Relaxed surfaces of Si2O5Cu2 (P2/c)

Miller indices refer to the conventional cell with roughly a = 7.1 Å, b = 4.8 Å, c = 16.1 Å, beta = 107.7°. A slab's termination, or an adsorbate's site, needn't be the most stable one. Unless it was free, the lattice is the bulk crystal's, which may come from another functional.

A (001) slab (8 Cu, 20 O and 8 Si atoms), relaxed in r2SCAN+rVV10+U:
36
Lattice="4.743 0 0 0 7.1808 0 0 0 28.7523" pbc="T T F"
O 0.13 4.327 8.238
O 2.394 1.45 8.319
Cu 3.595 2.932 8.277
Cu 1.222 2.851 8.376
O 4.124 6.803 8.859
Si 0.259 5.535 9.314
Si 2.74 0.264 9.363
O 1.742 6.168 9.456
O 2.955 0.911 10.84
O 4.497 4.958 10.753
O 1.45 3.036 11.354
Si 0.239 3.961 11.931
Si 2.551 2.001 11.96
O 3.822 2.915 12.38
O 2.015 1.177 13.248
O 0.688 4.824 13.222
Cu 1.425 6.559 13.279
Cu 4.075 5.46 14.341
Cu 0.668 1.721 14.411
Cu 3.318 0.621 15.473
O 4.055 2.356 15.53
O 2.728 6.004 15.504
O 0.921 4.266 16.373
Si 4.504 3.219 16.821
Si 2.192 5.179 16.792
O 3.293 4.144 17.398
O 1.789 6.269 17.912
O 0.246 2.223 17.999
O 3.001 1.012 19.297
Si 4.484 1.646 19.438
Si 2.003 6.917 19.389
O 0.619 0.378 19.893
Cu 3.521 4.33 20.377
O 2.349 5.73 20.433
O 4.613 2.854 20.514
Cu 1.148 4.249 20.475

A (100) slab (16 Cu, 40 O and 16 Si atoms), relaxed in r2SCAN+rVV10+U with the first 26 atoms held:
72
Lattice="4.743 0 0 0 15.3797 0 0 0 27.8112" pbc="T T F"
O 3.84 7.242 11.702
O 0.903 14.932 11.702
O 1.467 6.11 11.854
O 3.276 13.8 11.854
Cu 4.044 1.712 12.346
Cu 0.699 9.402 12.346
Si 2.581 6.958 12.675
Si 2.162 14.648 12.675
Cu 1.409 3.162 12.965
Cu 3.334 10.852 12.965
O 2.72 0.692 13.185
O 2.023 8.382 13.185
O 3.097 6.045 13.906
O 1.646 13.734 13.906
O 2.023 3.707 14.626
O 2.72 11.397 14.626
Cu 3.334 1.237 14.847
Cu 1.409 8.927 14.847
Si 2.581 5.131 15.136
Si 2.162 12.82 15.136
Cu 0.699 2.687 15.465
Cu 4.044 10.377 15.465
O 1.467 5.979 15.957
O 3.276 13.669 15.957
O 3.84 4.847 16.109
O 0.903 12.537 16.109
O 2.76 4.695 7.439
O 2.575 8.794 7.675
O 1.948 1.99 7.843
Cu 1.771 6.044 8.307
Si 2.575 3.418 8.363
Cu 3.827 7.68 8.524
Cu 2.948 0.614 8.652
Cu 0.617 0.892 8.68
Si 2.618 9.911 8.751
O 3.758 11.025 8.862
O 3.992 2.908 9.096
O 0.543 7.006 9.48
O 4.2 14.945 9.518
O 1.64 3.96 9.608
O 1.377 10.332 9.631
Si 0.056 11.156 10.127
Si 0.22 3.546 10.215
O 0.423 12.674 10.427
O 4.219 4.876 10.77
Si 4.531 14.13 10.847
Si 0.17 6.32 10.901
O 0.603 2.534 11.408
O 4.158 10.352 11.362
O 4.14 1.865 16.403
O 0.585 9.426 16.449
Si 4.573 13.459 16.91
Si 0.212 5.649 16.964
O 0.524 14.903 17.041
O 4.32 7.105 17.384
Si 4.523 0.853 17.597
Si 4.687 8.623 17.684
O 3.103 0.439 18.203
O 3.366 9.447 18.18
O 0.543 4.834 18.294
O 4.2 12.773 18.331
O 0.751 1.491 18.715
O 0.985 8.754 18.949
Cu 4.126 3.508 19.131
Si 2.125 9.868 19.061
Cu 1.795 3.786 19.159
Cu 0.916 12.099 19.287
Si 2.168 0.981 19.448
Cu 2.972 13.735 19.505
O 2.795 2.409 19.968
O 2.168 10.985 20.136
O 1.983 15.084 20.373

A (10-2) slab (16 Cu, 40 O and 16 Si atoms), relaxed in r2SCAN+rVV10+U with the first 32 atoms held:
72
Lattice="4.743 0 0 0 17.5349 0 0 0 25.0492" pbc="T T F"
O 3.097 2.408 10.229
Si 2.581 3.94 10.171
O 1.646 11.175 10.229
Si 2.162 12.707 10.171
Si 2.581 0.876 10.287
Si 2.162 9.643 10.287
O 0.903 8.707 10.675
O 3.84 17.475 10.675
O 1.467 0.767 11.462
O 3.276 9.534 11.462
O 2.023 4.433 11.6
O 2.72 13.201 11.6
Cu 0.699 5.727 11.87
Si 4.545 8.603 11.858
Cu 4.044 14.494 11.87
Si 0.198 17.371 11.858
O 4.126 7.055 11.984
O 0.617 15.823 11.984
Cu 1.409 3.479 13.065
Cu 3.334 12.247 13.065
O 4.31 0.432 13.227
O 0.433 9.199 13.227
Cu 3.334 6.152 13.388
Cu 1.409 14.919 13.388
O 0.617 2.576 14.469
O 4.126 11.343 14.469
Si 0.198 1.028 14.595
Cu 4.044 3.904 14.583
Si 4.545 9.795 14.595
Cu 0.699 12.672 14.583
O 2.72 5.197 14.853
O 2.023 13.965 14.853
O 4.484 3.324 7.649
O 0.259 12.092 7.649
O 0.13 6.171 7.89
O 4.613 14.938 7.89
Cu 0.783 1.817 8.095
Cu 3.96 10.584 8.095
Cu 1.455 7.514 8.259
Cu 3.288 16.281 8.259
Cu 3.809 7.593 8.438
Cu 0.934 16.36 8.438
Si 0.116 4.62 8.5
Si 4.627 13.387 8.5
O 2.012 0.343 8.821
O 2.731 9.11 8.821
O 1.662 4.377 8.96
O 3.081 13.144 8.96
O 3.984 4.749 9.897
O 0.759 13.516 9.897
O 1.495 0.117 14.906
O 3.248 8.885 14.906
O 3.84 0.881 15.766
O 0.903 9.648 15.766
Si 2.48 0.104 16.218
Si 2.263 8.871 16.218
Si 2.123 5.711 16.256
Si 2.62 14.479 16.256
O 1.911 7.274 16.402
O 2.832 16.041 16.402
O 0.641 5.053 16.5
O 4.102 13.821 16.5
O 1.85 0.69 17.525
O 3.004 5.061 17.49
O 2.893 9.458 17.525
O 1.739 13.828 17.49
Si 4.448 4.412 17.616
Si 0.295 13.18 17.616
Cu 0.962 2.139 18.095
Cu 3.781 10.907 18.095
O 0.127 3.597 18.857
O 4.616 12.365 18.857

A (10-2) slab (32 Cu, 80 O and 32 Si atoms), relaxed in r2SCAN+rVV10+U with the first 52 atoms held:
144
Lattice="9.4861 0 0 0 17.5349 0 0 0 26.1309" pbc="T T F"
O 3.276 5.582 11.301
O 8.019 5.582 11.301
O 1.467 14.35 11.301
O 6.21 14.35 11.301
O 2.023 0.481 11.439
O 6.766 0.481 11.439
O 2.72 9.249 11.439
O 7.463 9.249 11.439
Cu 0.699 1.775 11.709
Cu 5.442 1.775 11.709
Si 4.545 4.651 11.697
Si 9.288 4.651 11.697
Cu 4.044 10.542 11.709
Cu 8.787 10.542 11.709
Si 0.198 13.419 11.697
Si 4.941 13.419 11.697
O 4.126 3.103 11.823
O 8.869 3.103 11.823
O 0.617 11.871 11.823
O 5.36 11.871 11.823
Cu 3.334 8.295 12.904
Cu 8.077 8.295 12.904
Cu 1.409 17.062 12.904
Cu 6.152 17.062 12.904
O 0.433 5.247 13.065
O 5.176 5.247 13.065
O 4.31 14.015 13.065
O 9.053 14.015 13.065
Cu 3.334 2.2 13.227
Cu 8.077 2.2 13.227
Cu 1.409 10.967 13.227
Cu 6.152 10.967 13.227
O 4.126 7.391 14.308
O 8.869 7.391 14.308
O 0.617 16.159 14.308
O 5.36 16.159 14.308
Si 4.545 5.843 14.434
Si 9.288 5.843 14.434
Cu 0.699 8.72 14.422
Cu 5.442 8.72 14.422
Si 0.198 14.611 14.434
Si 4.941 14.611 14.434
Cu 4.044 17.487 14.422
Cu 8.787 17.487 14.422
O 2.72 1.246 14.692
O 7.463 1.246 14.692
O 2.023 10.013 14.692
O 6.766 10.013 14.692
O 3.276 4.912 14.83
O 8.019 4.912 14.83
O 1.467 13.68 14.83
O 6.21 13.68 14.83
O 9.261 1.883 7.544
O 4.969 10.65 7.544
O 4.839 7.944 7.576
O 9.39 16.711 7.576
Cu 3.739 6.569 7.949
Cu 1.004 15.336 7.949
O 4.974 2.693 7.959
O 9.255 11.46 7.959
Cu 8.307 3.27 8.164
Cu 3.699 3.987 8.226
Cu 5.922 12.038 8.164
Cu 1.044 12.755 8.226
Si 0.192 0.561 8.307
Cu 0.268 5.077 8.349
Si 4.551 9.329 8.307
Cu 4.475 13.844 8.349
O 2.439 5.32 8.599
O 2.304 14.087 8.599
O 7.727 4.948 8.737
O 6.502 13.715 8.737
O 1.8 0.583 8.772
O 6.514 0.608 8.826
O 2.943 9.35 8.772
O 7.715 9.375 8.826
Si 5.193 1.465 8.857
Si 9.036 10.233 8.857
O 8.928 0.581 9.84
O 4.109 0.839 9.819
O 5.301 9.348 9.84
O 0.634 9.607 9.819
O 6.703 7.155 9.865
O 7.527 15.923 9.865
Si 2.655 0.098 10.022
Si 7.01 5.579 10.023
Si 6.771 8.74 10.046
Si 2.088 8.865 10.022
Si 7.219 14.347 10.023
Si 7.458 17.508 10.046
O 1.665 7.298 10.099
O 3.078 16.065 10.099
Si 2.158 5.766 10.153
Si 2.585 14.534 10.153
O 0.934 4.782 10.547
O 5.651 4.789 10.498
O 3.809 13.55 10.547
O 8.578 13.557 10.498
O 0.908 5.705 15.633
O 5.677 5.712 15.584
O 3.835 14.473 15.633
O 8.552 14.48 15.584
O 6.408 3.197 16.032
Si 6.901 4.728 15.978
O 7.821 11.964 16.032
Si 7.328 13.495 15.978
Si 6.831 1.629 16.109
Si 2.028 1.754 16.085
Si 2.267 4.915 16.108
Si 7.398 10.397 16.109
Si 2.715 10.522 16.085
Si 2.476 13.682 16.108
O 5.377 0.888 16.312
O 0.558 1.146 16.291
O 1.959 3.339 16.266
O 8.852 9.655 16.312
O 4.185 9.914 16.291
O 2.784 12.106 16.266
Si 4.293 0.262 17.274
O 2.972 1.119 17.305
Si 0.45 9.029 17.274
O 1.771 9.887 17.305
O 7.686 1.144 17.359
O 2.984 5.547 17.394
O 6.543 9.911 17.359
O 1.759 14.314 17.394
O 7.182 5.175 17.532
O 7.047 13.942 17.532
Si 9.294 1.166 17.824
Cu 5.011 5.418 17.782
Si 4.935 9.933 17.824
Cu 9.218 14.185 17.782
Cu 8.442 6.507 17.905
Cu 5.787 15.274 17.905
Cu 3.564 7.224 17.967
Cu 1.179 15.991 17.967
Cu 8.482 3.926 18.182
O 0.231 7.802 18.172
Cu 5.747 12.693 18.182
O 4.512 16.569 18.172
O 0.096 2.55 18.555
O 4.518 8.612 18.587
O 4.647 11.318 18.555
O 0.226 17.379 18.587
